Relaxed structures from a DFT study of C at the coincidence interface of Rh(111) with β-Si3N4(0001)

They can include metastable forms and reference structures, such as a clean host or a free molecule. Learned potentials proposed many of the starting structures, and made any amorphous part.

A periodic cell (CN96Rh125Si72), relaxed in r2SCAN with the first 67 atoms held:
294
Lattice="13.4368 0 0 -6.7184 11.6366 0 0 0 22.7301" pbc="T T T"
Rh 10.272 2.327 1.402
Rh 6.217 4.758 1.366
Rh -0.51 6.887 1.366
Rh 3.595 9.337 1.402
Rh -5.709 11.634 1.366
Rh -0.433 11.614 1.402
Rh -0.466 2.345 1.535
Rh 4.921 2.306 1.535
Rh 8.904 4.659 1.485
Rh 2.261 6.991 1.535
Rh -1.768 9.264 1.485
Rh 6.298 9.356 1.485
Rh 11.728 0.051 1.618
Rh 7.529 2.377 1.618
Rh 0.896 9.215 1.618
Rh 3.647 0.031 1.661
Rh 8.957 0.002 1.681
Rh 2.267 2.318 1.717
Rh -1.8 4.586 1.661
Rh 0.871 4.637 1.717
Rh 3.578 4.687 1.717
Rh -3.114 6.835 1.651
Rh 4.869 7.025 1.661
Rh 7.474 7.039 1.651
Rh -4.362 9.404 1.651
N 11.208 1.064 20.898
N 2.041 1.397 20.892
N 6.912 1.42 20.898
N 4.489 4.951 20.892
N 0.186 5.294 20.892
N 8.804 5.269 20.897
N -2.246 8.872 20.897
N 6.876 9.138 20.897
N 2.033 9.158 20.898
Si 5.164 1.6 20.961
Si -1.199 2.488 20.961
Si 9.484 3.67 20.998
Si -1.53 5.523 21.014
Si 5.545 6.323 21.014
Si 2.751 7.554 20.961
Si 5.152 9.348 20.998
Si -1.201 10.26 20.998
Si -4.018 11.432 21.014
N -2.229 3.908 21.07
N 4.496 7.736 21.07
N -2.269 11.634 21.07
N 2.239 3.881 22.198
N 8.957 0.002 22.286
Si 10.708 0.246 22.33
Si 7.87 1.396 22.33
Si 1.521 2.25 22.301
N -0.155 2.424 22.279
N 4.697 2.535 22.279
Si 4.01 4.075 22.301
Si 1.185 5.318 22.301
N 2.175 6.682 22.279
N -4.48 7.76 22.282
Si 1.574 10 22.33
N 9.006 2.753 22.417
Si 8.342 6.039 22.371
N 6.59 6.101 22.415
N -1.86 6.539 22.415
Si -2.683 8.087 22.371
Si 7.775 9.152 22.371
N 4.597 10.22 22.417
N -0.169 10.305 22.417
N -4.733 10.638 22.415
Rh 6.3 1.527 3.688
Rh 11.633 1.547 3.686
Rh -3.089 8.511 3.747
Rh 2.267 8.552 3.678
Rh 7.629 8.564 3.749
Rh 0.899 1.527 3.761
Rh 3.648 1.545 3.817
Rh 8.971 1.56 3.794
Rh -0.459 3.833 3.822
Rh 4.968 3.873 3.756
Rh 7.623 3.88 3.811
Rh 10.309 3.853 3.803
Rh -1.771 6.184 3.789
Rh 0.896 6.217 3.753
Rh 3.577 6.235 3.812
Rh 6.271 6.194 3.792
Rh 8.94 6.178 3.752
Rh -0.442 8.51 3.792
Rh 4.934 8.545 3.783
Rh -4.452 10.87 3.792
Rh -1.755 10.859 3.789
Rh 0.899 10.85 3.789
Rh 3.612 10.854 3.789
Rh 6.312 10.864 3.79
Rh 2.253 3.862 3.863
Rh 2.248 0.777 5.946
Rh 7.645 0.783 5.949
Rh 10.341 0.762 5.94
Rh 4.949 5.393 5.944
Rh -4.455 7.748 5.886
Rh 0.925 7.752 5.937
Rh 2.257 10.079 5.932
Rh 4.982 10.075 5.949
Rh -0.432 0.774 5.974
Rh 4.974 0.78 5.965
Rh -1.771 3.068 5.987
Rh 0.894 3.088 5.999
Rh 3.617 3.067 6.003
Rh 6.301 3.074 5.987
Rh 8.989 3.104 5.997
Rh -3.12 5.424 5.966
Rh -0.412 5.428 5.95
Rh 2.278 5.412 5.976
Rh 7.629 5.417 5.969
Rh -1.763 7.744 5.963
Rh 3.603 7.759 5.952
Rh 6.305 7.752 5.953
Rh -5.786 10.086 5.966
Rh -3.108 10.072 5.957
Rh -0.439 10.079 5.968
Rh 3.593 0.015 8.093
Rh 6.3 0.021 8.13
Rh 3.624 4.615 8.146
Rh 6.302 4.612 8.135
Rh -1.722 4.66 8.101
Rh 2.245 6.884 8.104
Rh 4.953 6.92 8.081
Rh -3.139 6.998 8.141
Rh -0.391 7.001 8.125
Rh 7.682 6.992 8.135
Rh -4.438 9.251 8.136
Rh 0.897 9.325 8.091
Rh 3.631 9.309 8.063
Rh -5.808 11.63 8.139
Rh 2.291 11.624 8.124
Rh 2.256 2.305 8.152
Rh 7.691 2.349 8.205
Rh 10.373 2.301 8.152
Rh 0.924 4.633 8.154
Rh 9.023 4.662 8.18
Rh -1.771 9.33 8.177
Rh 6.312 9.26 8.164
Rh 4.997 11.582 8.169
Rh -0.401 2.31 8.27
Rh 4.964 2.321 8.266
Rh 2.325 8.385 10.095
Rh 6.365 6.176 10.197
Rh -1.773 6.276 10.181
Rh -4.461 10.792 10.184
Rh 9.076 1.526 10.329
Rh 2.274 3.835 10.284
Rh 10.501 3.844 10.296
Rh 4.879 8.374 10.265
Rh 3.661 10.768 10.297
Rh 0.986 10.883 10.326
Rh -1.784 10.99 10.314
Rh 11.699 1.384 10.373
Rh 6.47 1.566 10.372
Rh 0.973 1.46 10.495
Rh 3.592 1.665 10.459
Rh -0.279 3.794 10.52
Rh 5.029 3.891 10.547
Rh 7.722 3.885 10.454
Rh 3.537 6.029 10.488
Rh 0.855 6.141 10.535
Rh 9.021 6.204 10.453
Rh -0.399 8.547 10.482
Rh 7.634 8.484 10.468
Rh -3.075 8.553 10.486
Rh 6.343 10.756 10.477
C 1.239 9.289 11.407
N 2.032 1.38 12.294
Si 9.29 3.724 12.33
N 4.471 5.003 12.272
N 0.114 5.271 12.292
N 8.62 5.309 12.288
Si -1.606 5.589 12.325
Si 5.542 6.39 12.303
Si 2.733 7.485 12.297
N 6.913 9.318 12.269
Si 5.189 9.533 12.302
Si -4.049 11.401 12.32
N 11.156 1.245 12.389
N 6.742 1.438 12.409
Si 5.06 1.622 12.359
Si -1.242 2.601 12.374
N 11.052 3.979 12.388
N 4.502 7.874 12.368
N -2.27 8.783 12.37
Si -1.223 10.123 12.39
N -2.269 11.559 12.39
N 1.845 9.047 12.574
N 2.203 3.896 13.598
N 8.908 0.04 13.667
Si 10.656 0.274 13.687
Si 7.836 1.442 13.693
Si 1.515 2.295 13.679
Si 3.927 4.112 13.682
Si 1.16 5.283 13.686
Si 8.183 6.189 13.707
N 8.894 7.78 13.681
Si 7.892 9.212 13.701
N -0.219 2.52 13.772
N 4.592 2.501 13.78
N 8.853 2.864 13.759
N -2.07 6.38 13.798
N 6.463 6.379 13.771
N 2.225 6.678 13.759
Si -2.807 7.951 13.755
N -0.25 10.221 13.817
N 4.66 10.31 13.752
N -4.52 10.602 13.784
Si 1.481 10.11 13.873
N 4.436 0.029 15.183
N 11.165 1.062 15.179
N 1.966 1.438 15.153
N 6.896 1.453 15.182
Si 5.151 1.637 15.192
Si -1.233 2.475 15.193
Si 9.405 3.714 15.18
N 11.16 3.893 15.164
N 4.45 4.934 15.154
N 0.193 5.33 15.159
N 8.682 5.318 15.159
Si -1.56 5.501 15.203
Si 5.471 6.366 15.192
Si 2.695 7.579 15.188
N 4.436 7.791 15.154
N -2.281 8.808 15.202
N 1.989 9.195 15.243
N 6.9 9.221 15.158
Si 5.152 9.403 15.175
Si -1.261 10.237 15.229
Si -4.029 11.476 15.198
N 8.925 0.018 16.613
Si 10.676 0.209 16.609
Si 7.888 1.44 16.607
Si 1.502 2.285 16.599
N -0.247 2.461 16.625
N 4.684 2.486 16.633
N 8.917 2.868 16.626
N 2.213 3.894 16.584
Si 3.961 4.088 16.601
Si 1.173 5.31 16.6
Si 8.216 6.164 16.608
N 6.463 6.341 16.629
N -2.033 6.356 16.648
N 2.201 6.738 16.624
N 8.923 7.772 16.614
Si -2.766 7.959 16.634
Si 7.885 9.193 16.603
N 4.684 10.242 16.63
N -4.527 10.624 16.635
Si 1.499 10.048 16.664
N -0.254 10.217 16.655
N 1.981 1.419 18.039
N 4.479 4.921 18.045
N 0.201 5.331 18.047
N 8.702 5.299 18.046
N 4.453 0.011 18.098
N 11.194 1.037 18.052
N 6.92 1.454 18.054
Si 5.166 1.621 18.067
Si -1.22 2.472 18.069
Si 9.433 3.699 18.074
N 11.179 3.891 18.092
Si -1.551 5.502 18.093
Si 5.505 6.35 18.088
Si 2.716 7.573 18.068
N 4.462 7.768 18.086
N -2.248 8.8 18.069
N 1.983 9.176 18.076
N 6.915 9.206 18.051
Si 5.166 9.378 18.075
Si -1.228 10.232 18.099
Si -4.015 11.452 18.087
N 8.947 0.008 19.514
Si 10.697 0.188 19.486
Si 7.916 1.432 19.481
Si 1.516 2.273 19.479
N -0.234 2.458 19.494
N 4.697 2.466 19.501
N 8.953 2.85 19.523
N 2.23 3.884 19.49
Si 3.982 4.072 19.48
Si 1.193 5.307 19.477
Si 8.248 6.148 19.495
N 6.499 6.324 19.53
N -2.019 6.362 19.54
N 2.228 6.728 19.496
N 8.945 7.762 19.517
Si -2.746 7.961 19.505
Si 7.899 9.175 19.49
Si 1.514 10.04 19.501
N -0.233 10.229 19.532
N 4.688 10.217 19.528
N -4.515 10.604 19.532

A periodic cell (CN96Rh125Si72), relaxed in r2SCAN with the first 67 atoms held:
294
Lattice="13.4368 0 0 -6.7184 11.6366 0 0 0 22.7301" pbc="T T T"
Rh 10.272 2.327 1.402
Rh 6.217 4.758 1.366
Rh -0.51 6.887 1.366
Rh 3.595 9.337 1.402
Rh -5.709 11.634 1.366
Rh -0.433 11.614 1.402
Rh -0.466 2.345 1.535
Rh 4.921 2.306 1.535
Rh 8.904 4.659 1.485
Rh 2.261 6.991 1.535
Rh -1.768 9.264 1.485
Rh 6.298 9.356 1.485
Rh 11.728 0.051 1.618
Rh 7.529 2.377 1.618
Rh 0.896 9.215 1.618
Rh 3.647 0.031 1.661
Rh 8.957 0.002 1.681
Rh 2.267 2.318 1.717
Rh -1.8 4.586 1.661
Rh 0.871 4.637 1.717
Rh 3.578 4.687 1.717
Rh -3.114 6.835 1.651
Rh 4.869 7.025 1.661
Rh 7.474 7.039 1.651
Rh -4.362 9.404 1.651
N 11.208 1.064 20.898
N 2.041 1.397 20.892
N 6.912 1.42 20.898
N 4.489 4.951 20.892
N 0.186 5.294 20.892
N 8.804 5.269 20.897
N -2.246 8.872 20.897
N 6.876 9.138 20.897
N 2.033 9.158 20.898
Si 5.164 1.6 20.961
Si -1.199 2.488 20.961
Si 9.484 3.67 20.998
Si -1.53 5.523 21.014
Si 5.545 6.323 21.014
Si 2.751 7.554 20.961
Si 5.152 9.348 20.998
Si -1.201 10.26 20.998
Si -4.018 11.432 21.014
N -2.229 3.908 21.07
N 4.496 7.736 21.07
N -2.269 11.634 21.07
N 2.239 3.881 22.198
N 8.957 0.002 22.286
Si 10.708 0.246 22.33
Si 7.87 1.396 22.33
Si 1.521 2.25 22.301
N -0.155 2.424 22.279
N 4.697 2.535 22.279
Si 4.01 4.075 22.301
Si 1.185 5.318 22.301
N 2.175 6.682 22.279
N -4.48 7.76 22.282
Si 1.574 10 22.33
N 9.006 2.753 22.417
Si 8.342 6.039 22.371
N 6.59 6.101 22.415
N -1.86 6.539 22.415
Si -2.683 8.087 22.371
Si 7.775 9.152 22.371
N 4.597 10.22 22.417
N -0.169 10.305 22.417
N -4.733 10.638 22.415
Rh 6.288 1.529 3.689
Rh 11.617 1.55 3.689
Rh 8.925 6.186 3.748
Rh -3.104 8.518 3.745
Rh 2.249 8.558 3.691
Rh 0.88 1.528 3.759
Rh 3.631 1.546 3.815
Rh 8.955 1.562 3.796
Rh -0.474 3.837 3.821
Rh 4.951 3.881 3.759
Rh 7.603 3.886 3.803
Rh 10.295 3.856 3.801
Rh -1.783 6.191 3.79
Rh 0.88 6.228 3.757
Rh 6.251 6.205 3.792
Rh 3.559 6.251 3.817
Rh -0.453 8.519 3.801
Rh 4.909 8.552 3.795
Rh 7.608 8.573 3.75
Rh -4.475 10.879 3.795
Rh -1.77 10.863 3.798
Rh 0.885 10.852 3.796
Rh 3.594 10.858 3.799
Rh 6.282 10.865 3.806
Rh 2.234 3.878 3.863
Rh 2.228 0.789 5.949
Rh -0.437 5.439 5.948
Rh 4.931 5.414 5.942
Rh -4.48 7.759 5.88
Rh 4.95 0.783 5.983
Rh 7.623 0.786 5.956
Rh 10.31 0.763 5.955
Rh 12.974 0.781 5.977
Rh 0.873 3.114 6.004
Rh 3.592 3.086 5.962
Rh 6.279 3.088 5.982
Rh 8.968 3.112 5.986
Rh 11.64 3.075 5.984
Rh 2.23 5.45 5.979
Rh 7.612 5.431 5.95
Rh 10.293 5.432 5.961
Rh -1.788 7.749 5.961
Rh 0.902 7.771 5.976
Rh 3.563 7.772 5.985
Rh 6.278 7.769 5.956
Rh -5.82 10.093 5.968
Rh -3.131 10.069 5.954
Rh -0.458 10.079 5.985
Rh 2.223 10.08 5.953
Rh 4.931 10.074 5.988
Rh 0.871 -0.001 8.134
Rh 10.339 2.302 8.149
Rh -1.76 4.664 8.098
Rh 3.585 4.737 8.112
Rh 6.314 4.657 8.12
Rh -3.181 7.002 8.129
Rh -0.441 6.999 8.134
Rh 4.936 6.96 8.099
Rh 7.648 7.004 8.134
Rh -4.482 9.262 8.137
Rh -3.17 11.618 8.082
Rh 2.245 11.632 8.131
Rh 6.282 0.02 8.156
Rh 2.187 2.301 8.152
Rh 4.99 2.309 8.21
Rh 7.666 2.371 8.201
Rh 0.874 4.681 8.154
Rh 8.998 4.67 8.179
Rh -1.824 9.32 8.177
Rh 0.841 9.309 8.187
Rh 3.547 9.289 8.152
Rh 6.267 9.272 8.179
Rh 4.941 11.581 8.184
Rh -0.432 2.315 8.268
Rh 2.222 6.975 8.263
C 3.621 3.191 9.359
Rh 6.337 6.194 10.193
Rh -1.838 6.269 10.187
Rh -4.516 10.811 10.188
Rh 9.014 1.545 10.323
Rh 10.456 3.842 10.296
Rh 4.816 8.405 10.301
Rh 3.562 10.802 10.325
Rh 0.875 10.881 10.319
Rh -1.837 11.008 10.295
Rh 11.626 1.396 10.362
Rh 6.443 1.584 10.387
Rh -0.521 8.575 10.447
Rh 2.11 8.597 10.362
Rh 6.254 10.778 10.435
Rh -0.339 3.805 10.47
Rh 2.172 3.93 10.459
Rh 7.69 3.897 10.466
Rh 3.439 6.149 10.537
Rh 0.784 6.204 10.49
Rh 8.987 6.205 10.466
Rh 7.596 8.498 10.481
Rh -3.159 8.554 10.478
Rh 0.861 1.439 10.575
Rh 3.524 1.624 10.573
Rh 5.011 3.951 10.609
N 2.055 1.331 12.304
Si 9.32 3.689 12.337
N 4.507 5.016 12.322
N 0.154 5.282 12.283
N 8.643 5.273 12.295
Si -1.569 5.55 12.314
Si 5.611 6.364 12.329
N -2.175 8.72 12.297
N 6.985 9.251 12.307
Si 5.281 9.494 12.332
Si -1.138 10.094 12.33
Si -4.031 11.335 12.338
N 11.233 1.208 12.393
N 6.771 1.369 12.411
Si 5.088 1.572 12.384
Si -1.18 2.566 12.366
N 11.09 3.941 12.38
Si 2.843 7.511 12.384
N 4.609 7.841 12.393
N 2.147 9.06 12.39
N -2.247 11.504 12.387
N 2.243 3.876 13.582
N 2.242 11.634 13.622
Si 10.701 0.242 13.681
Si 7.883 1.383 13.689
Si 1.559 2.272 13.69
Si 3.97 4.092 13.699
Si 1.197 5.273 13.68
Si 8.24 6.16 13.721
N -4.469 7.745 13.678
Si -2.733 7.918 13.719
Si 7.948 9.159 13.732
Si 1.579 10.007 13.678
N -0.171 2.509 13.776
N 4.629 2.474 13.789
N 8.884 2.825 13.762
N -2.028 6.342 13.783
N 6.524 6.352 13.796
N 2.266 6.655 13.778
N -0.171 10.152 13.755
N 4.742 10.296 13.758
N -4.475 10.557 13.807
N 11.2 1.044 15.172
N 2.01 1.413 15.161
N 6.936 1.418 15.178
Si 5.195 1.61 15.197
Si -1.198 2.454 15.189
Si 9.438 3.682 15.184
N 11.194 3.868 15.159
N 4.489 4.912 15.167
N 0.228 5.308 15.153
N 8.727 5.291 15.171
Si -1.525 5.474 15.196
Si 5.512 6.346 15.203
Si 2.728 7.57 15.193
N 4.476 7.769 15.16
N -2.225 8.782 15.166
N 2.023 9.174 15.171
N 6.944 9.182 15.175
Si 5.196 9.381 15.181
Si -1.188 10.203 15.18
Si -3.975 11.448 15.207
N -2.226 11.633 15.162
N 8.96 -0.001 16.595
Si 10.706 0.193 16.602
Si 7.92 1.415 16.606
Si 1.531 2.267 16.602
N -0.219 2.442 16.625
N 4.714 2.466 16.63
N 8.944 2.848 16.632
N 2.241 3.877 16.582
Si 3.991 4.069 16.605
Si 1.201 5.297 16.598
Si 8.251 6.147 16.612
N -2.002 6.34 16.634
N 6.497 6.323 16.641
N 2.227 6.727 16.626
N -4.476 7.756 16.61
Si -2.727 7.946 16.61
Si 7.921 9.174 16.616
Si 1.535 10.028 16.601
N -0.218 10.196 16.628
N 4.718 10.227 16.628
N -4.488 10.606 16.644
N 11.213 1.027 18.048
N 2.002 1.408 18.046
N 4.499 4.909 18.047
N 0.22 5.32 18.042
N 2.003 9.172 18.048
N 6.943 1.438 18.05
Si 5.19 1.607 18.069
Si -1.201 2.461 18.064
Si 9.452 3.687 18.078
N -2.239 3.881 18.089
N 8.724 5.288 18.054
Si -1.532 5.492 18.087
Si 5.524 6.34 18.091
Si 2.732 7.569 18.066
N 4.481 7.758 18.089
N -2.221 8.788 18.051
N 6.937 9.195 18.055
Si 5.186 9.367 18.076
Si -1.199 10.219 18.075
Si -3.989 11.442 18.093
N -2.24 11.635 18.091
N 8.958 0.001 19.51
Si 10.707 0.184 19.482
Si 7.926 1.424 19.484
Si 1.524 2.269 19.479
N -0.225 2.453 19.496
N 4.707 2.459 19.497
N 8.963 2.843 19.526
N 2.239 3.88 19.491
Si 3.992 4.066 19.48
Si 1.201 5.305 19.478
Si 8.259 6.146 19.495
N 6.51 6.319 19.535
N -2.007 6.358 19.533
N 2.235 6.728 19.496
N -4.479 7.759 19.515
Si -2.732 7.959 19.494
Si 7.91 9.171 19.496
Si 1.524 10.032 19.482
N -0.224 10.22 19.525
N 4.698 10.213 19.525
N -4.502 10.599 19.536

A periodic cell (CN96Rh125Si72), relaxed in r2SCAN with the first 67 atoms held:
294
Lattice="13.4368 0 0 -6.7184 11.6366 0 0 0 22.7301" pbc="T T T"
Rh 10.272 2.327 1.402
Rh 6.217 4.758 1.366
Rh -0.51 6.887 1.366
Rh 3.595 9.337 1.402
Rh -5.709 11.634 1.366
Rh -0.433 11.614 1.402
Rh -0.466 2.345 1.535
Rh 4.921 2.306 1.535
Rh 8.904 4.659 1.485
Rh 2.261 6.991 1.535
Rh -1.768 9.264 1.485
Rh 6.298 9.356 1.485
Rh 11.728 0.051 1.618
Rh 7.529 2.377 1.618
Rh 0.896 9.215 1.618
Rh 3.647 0.031 1.661
Rh 8.957 0.002 1.681
Rh 2.267 2.318 1.717
Rh -1.8 4.586 1.661
Rh 0.871 4.637 1.717
Rh 3.578 4.687 1.717
Rh -3.114 6.835 1.651
Rh 4.869 7.025 1.661
Rh 7.474 7.039 1.651
Rh -4.362 9.404 1.651
N 11.208 1.064 20.898
N 2.041 1.397 20.892
N 6.912 1.42 20.898
N 4.489 4.951 20.892
N 0.186 5.294 20.892
N 8.804 5.269 20.897
N -2.246 8.872 20.897
N 6.876 9.138 20.897
N 2.033 9.158 20.898
Si 5.164 1.6 20.961
Si -1.199 2.488 20.961
Si 9.484 3.67 20.998
Si -1.53 5.523 21.014
Si 5.545 6.323 21.014
Si 2.751 7.554 20.961
Si 5.152 9.348 20.998
Si -1.201 10.26 20.998
Si -4.018 11.432 21.014
N -2.229 3.908 21.07
N 4.496 7.736 21.07
N -2.269 11.634 21.07
N 2.239 3.881 22.198
N 8.957 0.002 22.286
Si 10.708 0.246 22.33
Si 7.87 1.396 22.33
Si 1.521 2.25 22.301
N -0.155 2.424 22.279
N 4.697 2.535 22.279
Si 4.01 4.075 22.301
Si 1.185 5.318 22.301
N 2.175 6.682 22.279
N -4.48 7.76 22.282
Si 1.574 10 22.33
N 9.006 2.753 22.417
Si 8.342 6.039 22.371
N 6.59 6.101 22.415
N -1.86 6.539 22.415
Si -2.683 8.087 22.371
Si 7.775 9.152 22.371
N 4.597 10.22 22.417
N -0.169 10.305 22.417
N -4.733 10.638 22.415
Rh 6.282 1.538 3.688
Rh 11.612 1.55 3.691
Rh 8.923 6.187 3.748
Rh -3.107 8.519 3.747
Rh 2.253 8.558 3.682
Rh 7.606 8.573 3.749
Rh 0.876 1.532 3.758
Rh 3.629 1.556 3.822
Rh 8.951 1.568 3.793
Rh -0.474 3.838 3.823
Rh 4.947 3.883 3.763
Rh 7.6 3.891 3.805
Rh 10.293 3.861 3.802
Rh -1.788 6.192 3.791
Rh 0.879 6.226 3.757
Rh 3.558 6.247 3.824
Rh 6.25 6.205 3.793
Rh -0.458 8.518 3.791
Rh 4.908 8.55 3.795
Rh -4.478 10.878 3.791
Rh -1.776 10.87 3.788
Rh 0.885 10.861 3.791
Rh 3.591 10.859 3.799
Rh 6.281 10.864 3.808
Rh 2.237 3.877 3.87
Rh 2.212 0.796 5.943
Rh 10.31 0.773 5.95
Rh -0.434 5.432 5.946
Rh 0.894 7.75 5.937
Rh 8.954 7.762 5.88
Rh -0.463 10.088 5.945
Rh 2.223 10.091 5.942
Rh 4.933 0.788 5.968
Rh 7.62 0.793 5.953
Rh 12.97 0.786 5.973
Rh 0.868 3.106 6.01
Rh 3.585 3.09 6.009
Rh 6.271 3.093 5.983
Rh 8.962 3.12 5.987
Rh 11.638 3.079 5.989
Rh 2.25 5.447 6.006
Rh 4.919 5.414 5.952
Rh 7.599 5.431 5.964
Rh 10.291 5.436 5.963
Rh -1.783 7.754 5.967
Rh 3.56 7.776 5.986
Rh 6.27 7.767 5.959
Rh -5.825 10.095 5.97
Rh -3.138 10.089 5.955
Rh 4.929 10.08 5.987
Rh 0.864 0.014 8.131
Rh 3.515 0.042 8.088
Rh 8.973 0.017 8.143
Rh 6.28 0.108 8.127
Rh 6.272 4.639 8.139
Rh -1.755 4.666 8.098
Rh -3.181 7.006 8.133
Rh -0.429 6.97 8.132
Rh 4.916 6.953 8.095
Rh 7.645 7.012 8.122
Rh -4.482 9.269 8.139
Rh -1.843 9.312 8.15
Rh 0.925 9.279 8.106
Rh 2.222 2.33 8.167
Rh 10.329 2.312 8.157
Rh 7.656 2.385 8.191
Rh 0.901 4.664 8.16
Rh 3.588 4.652 8.157
Rh 8.99 4.679 8.178
Rh 3.556 9.303 8.157
Rh 6.262 9.276 8.179
Rh 4.939 11.594 8.186
Rh -0.434 2.326 8.272
Rh 4.909 2.351 8.277
Rh 2.227 6.966 8.276
C -0.309 10.151 9.358
Rh 6.328 6.221 10.181
Rh -1.83 6.267 10.183
Rh -4.536 10.806 10.188
Rh 8.986 1.579 10.325
Rh 10.468 3.845 10.297
Rh 2.23 3.889 10.296
Rh 4.797 8.421 10.3
Rh 3.544 10.824 10.327
Rh -1.91 11.043 10.328
Rh 11.623 1.414 10.363
Rh 6.374 1.714 10.381
Rh 8.985 6.22 10.444
Rh 2.111 8.621 10.385
Rh 6.239 10.797 10.428
Rh 0.924 1.47 10.517
Rh 3.544 1.732 10.526
Rh -0.303 3.825 10.512
Rh 4.967 3.973 10.508
Rh 7.684 3.956 10.491
Rh 3.46 6.112 10.512
Rh 0.809 6.204 10.512
Rh -3.203 8.549 10.522
Rh 7.584 8.512 10.478
Rh -0.557 8.527 10.568
Rh 0.798 10.944 10.755
N 2.08 1.363 12.283
Si 9.314 3.685 12.329
N 4.494 5.003 12.28
N 0.148 5.264 12.282
N 8.623 5.268 12.274
Si -1.574 5.554 12.314
Si 5.602 6.353 12.316
N -2.135 8.74 12.302
N 6.978 9.243 12.309
Si 5.277 9.482 12.331
Si -4.031 11.364 12.324
N 11.239 1.21 12.394
N 6.791 1.284 12.383
Si 5.088 1.546 12.368
Si -1.186 2.577 12.368
N 11.079 3.948 12.386
Si 2.828 7.501 12.374
N 4.597 7.827 12.385
N 2.15 9.058 12.422
Si -1.093 10.136 12.385
N -2.249 11.499 12.403
N 2.248 3.873 13.59
N 2.248 11.629 13.623
Si 10.71 0.239 13.678
Si 7.887 1.377 13.688
Si 1.561 2.275 13.68
Si 3.974 4.088 13.675
Si 1.198 5.262 13.68
Si 8.238 6.162 13.706
N -4.462 7.749 13.665
Si -2.723 7.927 13.72
Si 7.952 9.165 13.724
Si 1.584 10 13.709
N -0.17 2.509 13.773
N 4.662 2.476 13.766
N 8.873 2.826 13.756
N -2.025 6.349 13.784
N 6.52 6.346 13.782
N 2.262 6.649 13.776
N -0.162 10.151 13.823
N 4.743 10.291 13.756
N -4.481 10.572 13.793
N 11.202 1.041 15.17
N 2.012 1.416 15.153
N 6.939 1.415 15.174
Si 5.199 1.611 15.19
Si -1.197 2.453 15.187
Si 9.436 3.683 15.178
N 11.192 3.867 15.155
N 4.492 4.907 15.15
N 0.227 5.304 15.153
N 8.727 5.293 15.159
Si -1.525 5.474 15.196
Si 5.513 6.34 15.193
Si 2.731 7.563 15.192
N 4.479 7.764 15.156
N -2.231 8.785 15.177
N 2.034 9.169 15.192
N 6.948 9.18 15.17
Si 5.199 9.377 15.179
Si -1.193 10.205 15.216
Si -3.978 11.45 15.201
N -2.227 11.635 15.17
Si 10.708 0.19 16.6
Si 7.921 1.414 16.605
Si 1.533 2.267 16.596
N -0.218 2.442 16.623
N 4.717 2.466 16.622
N 8.943 2.849 16.627
N 2.242 3.877 16.58
Si 3.991 4.069 16.595
Si 1.202 5.295 16.598
Si 8.25 6.145 16.606
N -2.003 6.338 16.635
N 6.497 6.319 16.634
N 2.23 6.722 16.627
N 8.959 7.754 16.609
Si -2.731 7.943 16.615
Si 7.921 9.174 16.614
Si 1.536 10.025 16.614
N 4.721 10.225 16.626
N -4.489 10.607 16.639
N 2.242 11.634 16.596
N -0.217 10.195 16.653
N 11.213 1.026 18.046
N 2.002 1.408 18.042
N 6.943 1.439 18.048
N 4.499 4.908 18.04
N 0.22 5.319 18.042
N 8.724 5.288 18.049
Si 5.189 1.608 18.065
Si -1.2 2.459 18.063
Si 9.452 3.686 18.075
N -2.239 3.88 18.087
Si -1.532 5.491 18.088
Si 5.525 6.338 18.086
Si 2.734 7.566 18.067
N 4.483 7.756 18.087
N -2.225 8.787 18.056
N 2.006 9.169 18.056
N 6.938 9.194 18.053
Si 5.187 9.366 18.075
Si -1.201 10.218 18.09
Si -3.991 11.441 18.09
N -2.241 11.634 18.094
N 8.958 0.001 19.51
Si 10.707 0.184 19.482
Si 7.926 1.424 19.483
Si 1.524 2.269 19.477
N -0.225 2.452 19.495
N 4.708 2.46 19.494
N 8.963 2.844 19.525
N 2.24 3.88 19.489
Si 3.993 4.066 19.477
Si 1.202 5.304 19.478
Si 8.258 6.144 19.492
N 6.509 6.317 19.533
N -2.008 6.356 19.533
N 2.236 6.726 19.497
N -4.48 7.757 19.516
Si -2.734 7.957 19.497
Si 7.91 9.17 19.496
Si 1.525 10.032 19.485
N -0.223 10.22 19.532
N 4.699 10.212 19.524
N -4.503 10.599 19.535
